Relaxed surfaces of AuI2Cs3 (P4/mmm)

Miller indices refer to the conventional cell with roughly a = 4.5 Å, c = 13.3 Å. A slab's termination, or an adsorbate's site, needn't be the most stable one. Unless it was free, the lattice is the bulk crystal's, which may come from another functional.

A (110) slab (5 Au, 15 Cs and 10 I atoms), relaxed in r2SCAN+rVV10:
30
Lattice="6.2832 0 0 0 13.289 0 0 0 28.9465" pbc="T T F"
I 0 4.315 8.037
I 0 8.974 8.037
Cs 3.142 6.644 8.094
Cs 3.142 2.056 8.313
Cs 3.142 11.233 8.313
Au 0 0 8.542
Cs 0 6.644 11.231
I 3.142 4.379 11.299
I 3.142 8.91 11.299
Au 3.142 0 11.374
Cs 0 2.097 11.388
Cs 0 11.192 11.388
Au 0 0 14.473
Cs 3.142 2.074 14.473
I 0 4.389 14.473
Cs 3.142 6.644 14.473
I 0 8.9 14.473
Cs 3.142 11.215 14.473
Au 3.142 0 17.573
Cs 0 2.097 17.559
I 3.142 4.379 17.648
I 3.142 8.91 17.648
Cs 0 11.192 17.559
Cs 0 6.644 17.715
Au 0 0 20.404
Cs 3.142 2.056 20.634
Cs 3.142 11.233 20.634
I 0 4.315 20.909
Cs 3.142 6.644 20.852
I 0 8.974 20.909

A (116) slab (6 Au, 18 Cs and 12 I atoms), relaxed in r2SCAN+rVV10:
36
Lattice="6.2832 0 0 0 23.0631 0 0 0 25.6996" pbc="T T F"
I 0 2.758 8.082
Cs 0 6.756 8.167
I 0 10.676 8.287
Cs 0 21.844 8.306
Cs 0 14.478 8.619
Au 0 18.084 8.676
Cs 3.142 3.687 9.987
I 3.142 7.661 9.969
I 3.142 22.842 10.038
Cs 3.142 18.837 10.178
Cs 3.142 11.492 10.271
Au 3.142 15.129 10.401
I 0 5.229 11.822
Cs 0 1.312 11.877
Cs 0 9.146 11.91
Au 0 12.884 11.988
I 0 20.455 11.988
Cs 0 16.563 12.069
Cs 3.142 6.454 13.63
I 3.142 2.562 13.711
Au 3.142 10.134 13.712
Cs 3.142 13.871 13.789
Cs 3.142 21.705 13.822
I 3.142 17.788 13.877
Au 0 7.889 15.299
Cs 0 11.525 15.429
Cs 0 4.18 15.521
I 0 0.175 15.662
I 0 15.357 15.73
Cs 0 19.33 15.712
Au 3.142 4.933 17.024
Cs 3.142 8.539 17.081
Cs 3.142 1.173 17.394
I 3.142 12.341 17.413
Cs 3.142 16.261 17.533
I 3.142 20.26 17.617

A (111) slab (10 Au, 30 Cs and 20 I atoms), relaxed in r2SCAN+rVV10:
60
Lattice="12.5665 0 0 3.1416 13.6553 0 0 0 31.6667" pbc="T T F"
Au 3.147 13.589 8.632
Cs 2.917 1.747 8.799
Cs 9.657 1.741 8.802
I 6.284 3.837 8.989
I 12.573 4.205 9.057
Cs 3.154 6.423 9.588
Cs 9.41 6.381 9.591
I 6.315 8.678 10.061
I 12.53 8.725 10.087
Cs 3.141 10.918 10.736
Cs 9.422 10.892 10.867
Au 6.386 12.967 11.482
Au 12.461 12.969 11.483
Cs 12.568 1.279 11.887
Cs 6.283 1.325 11.955
I 3.137 3.523 12.226
I 9.431 3.519 12.232
Cs 6.283 5.73 12.649
Cs 12.567 5.75 12.663
I 3.147 7.933 13.207
I 9.417 7.937 13.221
Cs 6.265 10.175 13.779
Cs 12.583 10.178 13.779
Au 3.147 12.197 14.335
Au 9.42 12.195 14.339
Cs 3.134 0.572 14.872
Cs 9.433 0.566 14.872
I 6.283 2.819 15.381
I 12.567 2.824 15.384
Cs 3.142 5.021 15.833
Cs 9.425 5.021 15.833
I 6.283 7.217 16.283
I 12.566 7.223 16.286
Cs 3.149 9.469 16.794
Cs 9.416 9.475 16.795
Au 6.278 11.5 17.331
Au 12.572 11.502 17.328
Cs 3.16 13.522 17.887
Cs 9.408 13.518 17.888
I 9.432 2.104 18.446
I 3.136 2.108 18.459
Cs 6.283 4.291 19.004
Cs 12.567 4.311 19.018
I 3.146 6.519 19.44
I 9.419 6.522 19.435
Cs 12.566 8.716 19.711
Cs 6.281 8.762 19.78
Au 3.039 10.73 20.185
Au 9.53 10.727 20.184
Cs 12.569 12.805 20.8
Cs 6.284 12.779 20.93
I 6.32 1.316 21.58
I 12.535 1.364 21.606
Cs 3.13 3.619 22.078
Cs 9.44 3.661 22.076
I 6.277 5.836 22.61
I 12.566 6.205 22.678
Cs 3.366 8.294 22.867
Cs 9.193 8.3 22.865
Au 6.277 10.108 23.034

A (103) slab (5 Au, 15 Cs and 10 I atoms), relaxed in r2SCAN+rVV10:
30
Lattice="4.4429 0 0 0 18.8216 0 0 0 29.1604" pbc="T T F"
I 0 3.049 8.127
Cs 2.221 6.296 8.265
I 0 9.502 8.285
Cs 2.221 18.587 8.291
Cs 2.221 12.643 8.511
Au 0 15.573 8.615
Cs 2.221 3.119 11.33
I 0 6.332 11.427
I 0 18.724 11.396
Cs 2.221 9.517 11.51
Au 0 12.517 11.487
Cs 2.221 15.517 11.481
I 0 3.184 14.533
Cs 2.221 12.382 14.526
Cs 2.221 6.384 14.634
Au 0 9.383 14.58
I 0 15.581 14.628
Cs 2.221 18.794 14.58
Cs 2.221 3.248 17.68
Au 0 6.249 17.673
Cs 2.221 9.248 17.651
I 0 12.433 17.733
I 0 0.041 17.765
Cs 2.221 15.646 17.831
Au 0 3.193 20.546
Cs 2.221 6.122 20.649
Cs 2.221 0.179 20.869
I 0 9.264 20.876
Cs 2.221 12.469 20.895
I 0 15.716 21.033

A (112) slab (10 Au, 30 Cs and 20 I atoms), relaxed in r2SCAN+rVV10:
60
Lattice="12.5665 0 0 0 14.6995 0 0 0 30.5808" pbc="T T F"
Cs 0.003 4.899 8.159
Au 0.002 11.938 8.634
I 3.061 6.775 9.033
I 9.506 6.769 9.025
Cs 2.93 13.632 9.179
Cs 9.637 13.625 9.184
I 12.565 1.442 9.738
I 6.284 0.904 9.791
Cs 6.285 8.572 10.069
Cs 12.564 8.873 10.173
Cs 3.315 3.378 10.887
Cs 9.252 3.378 10.891
Au 3.26 10.655 11.225
Au 9.306 10.657 11.252
I 0.005 5.36 11.937
I 6.279 5.391 12.038
Cs 0.001 12.489 12.101
Cs 6.281 12.493 12.145
Cs 3.124 7.464 12.948
Cs 9.444 7.452 12.931
I 3.118 14.639 12.873
I 9.448 14.629 12.876
Cs 6.293 1.946 13.822
Cs 12.557 1.989 13.782
Au 6.299 9.295 13.87
Au 12.553 9.321 13.919
I 3.144 4.017 14.758
I 9.423 4.017 14.757
Cs 3.144 11.172 14.807
Cs 9.422 11.188 14.838
Cs 0.003 6.125 15.743
Cs 6.281 6.141 15.774
I 0.002 13.296 15.824
I 6.281 13.296 15.823
Au 3.126 8.018 16.711
Au 9.439 7.992 16.661
Cs 9.434 0.625 16.799
Cs 3.132 0.667 16.759
Cs 6.301 9.85 17.633
I 6.307 2.675 17.708
I 12.544 2.684 17.705
Cs 12.547 9.862 17.65
Cs 3.144 4.821 18.436
Cs 9.424 4.825 18.479
I 3.145 11.923 18.543
I 9.42 11.954 18.644
Au 0.119 6.656 19.329
Au 6.165 6.658 19.356
Cs 0.173 13.936 19.689
Cs 6.11 13.935 19.694
Cs 9.427 8.44 20.408
Cs 3.139 8.741 20.511
I 9.427 1.172 20.843
I 3.14 1.71 20.79
Cs 6.495 3.681 21.402
Cs 12.355 3.688 21.396
I 6.364 10.538 21.548
I 12.485 10.544 21.555
Au 9.423 5.375 21.946
Cs 9.422 12.414 22.422

A (102) slab (8 Au, 24 Cs and 16 I atoms), relaxed in r2SCAN+rVV10:
48
Lattice="8.8858 0 0 0 15.9861 0 0 0 31.1533" pbc="T T F"
Cs 2.221 3.582 8.125
I 0.022 0.676 8.642
I 4.421 0.676 8.642
Cs 2.221 13.685 9.529
Cs 6.664 13.718 9.525
Au 4.463 10.925 10.5
Au 8.865 10.925 10.5
Cs 6.664 8.149 10.911
I 0.054 5.061 10.974
I 4.389 5.061 10.974
Cs 2.221 8.215 10.977
Cs 6.664 1.89 11.471
Cs 2.221 1.663 11.736
I 4.452 14.579 12.533
I 8.876 14.579 12.533
Cs 2.221 11.523 13.32
Cs 6.664 11.506 13.328
Au 4.45 8.551 13.888
Au 8.879 8.551 13.888
Cs 2.221 5.613 14.267
Cs 6.664 5.611 14.252
I 4.455 2.501 14.754
I 8.874 2.501 14.754
Cs 2.221 15.316 15.602
Cs 6.664 15.355 15.551
I 0.012 12.184 16.399
I 4.431 12.184 16.399
Cs 2.221 9.074 16.902
Cs 6.664 9.072 16.886
Au 0.007 6.134 17.265
Au 4.436 6.134 17.265
Cs 2.221 3.179 17.825
Cs 6.664 3.162 17.833
I 0.009 0.106 18.621
I 4.433 0.106 18.621
Cs 6.664 13.022 19.417
Cs 2.221 12.795 19.682
Cs 2.221 6.536 20.242
Cs 6.664 6.47 20.176
I 4.497 9.624 20.18
I 8.832 9.624 20.18
Au 0.02 3.76 20.653
Au 4.422 3.76 20.653
Cs 2.221 0.967 21.628
Cs 6.664 1 21.624
I 4.465 14.009 22.512
I 8.864 14.009 22.512
Cs 6.664 11.103 23.029

A (113) slab (10 Au, 30 Cs and 20 I atoms), relaxed in r2SCAN+rVV10:
60
Lattice="6.2832 0 0 0 32.5837 0 0 0 29.3829" pbc="T T F"
Cs 0 21.783 8.245
Cs 0 32.187 8.433
Cs 0 10.987 8.637
I 3.142 23.557 9.227
I 3.142 1.449 9.251
I 0 18.21 9.27
I 0 7.452 9.499
Au 3.142 12.327 9.75
Au 0 29.021 9.881
Cs 0 3.765 10.638
Cs 0 14.546 10.761
Cs 3.142 19.768 10.777
Cs 0 25.613 10.879
Cs 3.142 30.351 10.997
Cs 3.142 8.97 11.064
I 0 21.834 11.995
I 3.142 16.196 12.102
I 0 32.494 12.14
I 3.142 5.389 12.165
Au 0 10.889 12.174
Au 3.142 27.066 12.415
Cs 0 18.088 13.327
Cs 3.142 23.654 13.346
Cs 3.142 1.766 13.358
Cs 3.142 12.523 13.373
Cs 0 7.315 13.467
Cs 0 28.779 13.524
I 3.142 19.965 14.601
I 0 3.631 14.711
Au 3.142 9.022 14.691
I 0 14.413 14.672
Au 0 25.314 14.691
I 3.142 30.663 14.782
Cs 0 10.73 15.916
Cs 0 21.849 15.859
Cs 3.142 5.521 16.01
Cs 3.142 16.278 16.025
Cs 3.142 26.974 16.037
Cs 0 32.54 16.056
Au 3.142 23.562 16.968
Au 0 7.155 17.209
I 3.142 12.656 17.218
I 0 18.134 17.243
I 3.142 1.848 17.281
I 0 28.794 17.388
Cs 3.142 9.075 18.319
Cs 3.142 20.277 18.386
Cs 0 25.016 18.504
Cs 0 3.498 18.622
Cs 3.142 30.861 18.606
Cs 0 14.28 18.745
Au 0 21.607 19.502
Au 3.142 5.717 19.633
I 0 10.593 19.883
I 3.142 16.595 20.132
I 0 32.418 20.113
I 3.142 27.071 20.156
Cs 0 7.058 20.746
Cs 0 18.441 20.95
Cs 0 28.845 21.138

A (210) slab (12 Au, 36 Cs and 24 I atoms), relaxed in r2SCAN+rVV10 with the first 30 atoms held:
72
Lattice="9.9347 0 0 0 26.578 0 0 0 28.3016" pbc="T T F"
Au 1.987 0 12.164
I 1.987 4.337 12.164
I 1.987 8.952 12.164
Au 1.987 13.289 12.164
I 1.987 17.626 12.164
I 1.987 22.241 12.164
Cs 4.967 2.051 13.157
Cs 4.967 6.644 13.157
Cs 4.967 11.238 13.157
Cs 4.967 15.34 13.157
Cs 4.967 19.933 13.157
Cs 4.967 24.527 13.157
Au 7.948 0 14.151
I 7.948 4.337 14.151
I 7.948 8.952 14.151
Au 7.948 13.289 14.151
I 7.948 17.626 14.151
I 7.948 22.241 14.151
Cs 0.993 2.051 15.144
Cs 0.993 6.644 15.144
Cs 0.993 11.238 15.144
Cs 0.993 15.34 15.144
Cs 0.993 19.933 15.144
Cs 0.993 24.527 15.144
Au 3.974 0 16.138
I 3.974 4.337 16.138
I 3.974 8.952 16.138
Au 3.974 13.289 16.138
I 3.974 17.626 16.138
I 3.974 22.241 16.138
I 0.42 9.024 8.174
I 0.42 17.554 8.174
Cs 3.172 6.735 9.237
Cs 3.172 19.843 9.237
Au 0.831 0 9.411
Cs 3.402 2.117 9.362
Cs 3.196 11.214 9.351
Cs 3.196 15.364 9.351
Cs 3.402 24.461 9.362
I 6.106 4.461 10.097
I 6.106 22.117 10.097
I 5.962 8.964 10.154
I 5.962 17.614 10.154
Au 5.967 0 10.479
Au 5.942 13.289 10.464
Cs 8.922 6.799 11.027
Cs 8.922 19.779 11.027
Cs 8.871 11.16 11.102
Cs 8.871 15.418 11.102
Cs 8.827 2.08 11.274
Cs 8.827 24.498 11.274
Cs 7.069 11.209 17.027
Cs 7.069 15.369 17.027
Cs 7.025 2.129 17.2
Cs 7.025 24.449 17.2
Cs 6.973 6.49 17.275
Cs 6.973 20.088 17.275
Au 0.019 0 17.838
Au 9.928 13.289 17.822
I 9.934 4.325 18.148
I 9.934 22.253 18.148
I 9.79 8.828 18.205
I 9.79 17.75 18.205
Cs 2.558 11.172 18.939
Au 5.13 13.289 18.891
Cs 2.558 15.406 18.939
Cs 2.765 2.075 18.951
Cs 2.765 24.503 18.951
Cs 2.789 6.554 19.065
Cs 2.789 20.024 19.065
I 5.54 4.265 20.128
I 5.54 22.313 20.128

A (203) slab (12 Au, 36 Cs and 24 I atoms), relaxed in r2SCAN+rVV10 with the first 30 atoms held:
72
Lattice="8.8858 0 0 0 29.7329 0 0 0 28.3778" pbc="T T F"
I 0 1.885 12.161
I 4.443 1.885 12.161
Au 0 11.879 12.203
Au 4.443 11.879 12.203
I 0 21.873 12.245
I 4.443 21.873 12.245
Cs 2.221 28.578 13.122
Cs 6.664 28.578 13.122
Cs 2.221 18.814 13.196
Cs 6.664 18.814 13.196
Cs 2.221 9.05 13.27
Cs 6.664 9.05 13.27
I 0 15.755 14.147
I 4.443 15.755 14.147
I 0 6.011 14.231
I 4.443 6.011 14.231
Au 0 25.75 14.189
Au 4.443 25.75 14.189
Cs 2.221 12.716 15.108
Cs 6.664 12.716 15.108
Cs 2.221 2.952 15.182
Cs 6.664 2.952 15.182
Cs 2.221 22.921 15.255
Cs 6.664 22.921 15.255
I 0 29.626 16.133
I 4.443 29.626 16.133
Au 0 9.887 16.175
Au 4.443 9.887 16.175
I 0 19.881 16.216
I 4.443 19.881 16.216
I 0 3.288 8.18
I 0 23.62 8.288
Cs 2.164 0.455 9.318
Cs 6.722 0.455 9.318
Cs 2.161 20.721 9.298
Cs 6.725 20.721 9.298
Au 0 13.049 9.434
Cs 2.304 10.665 9.476
Cs 6.582 10.665 9.476
I 4.443 17.845 10.112
I 4.443 7.766 10.246
I 0 17.842 10.158
I 0 7.948 10.264
Au 4.443 27.627 10.478
Au 0 27.686 10.501
Cs 2.115 4.936 11.064
Cs 6.771 4.936 11.064
Cs 2.229 14.893 11.199
Cs 6.656 14.893 11.199
Cs 2.141 24.929 11.241
Cs 6.745 24.929 11.241
Cs 2.302 26.57 17.137
Cs 6.584 26.57 17.137
Cs 2.214 6.873 17.179
Cs 6.672 6.873 17.179
Cs 2.328 16.83 17.314
Cs 6.558 16.83 17.314
Au 4.443 23.813 17.877
Au 0 23.872 17.899
I 4.443 13.818 18.114
I 0 14 18.132
I 4.443 3.925 18.22
I 0 3.921 18.266
Au 4.443 8.717 18.944
Cs 2.139 11.101 18.902
Cs 6.747 11.101 18.902
Cs 2.282 1.046 19.08
Cs 6.604 1.046 19.08
Cs 2.279 21.311 19.06
Cs 6.606 21.311 19.06
I 4.443 27.879 20.09
I 4.443 18.478 20.198
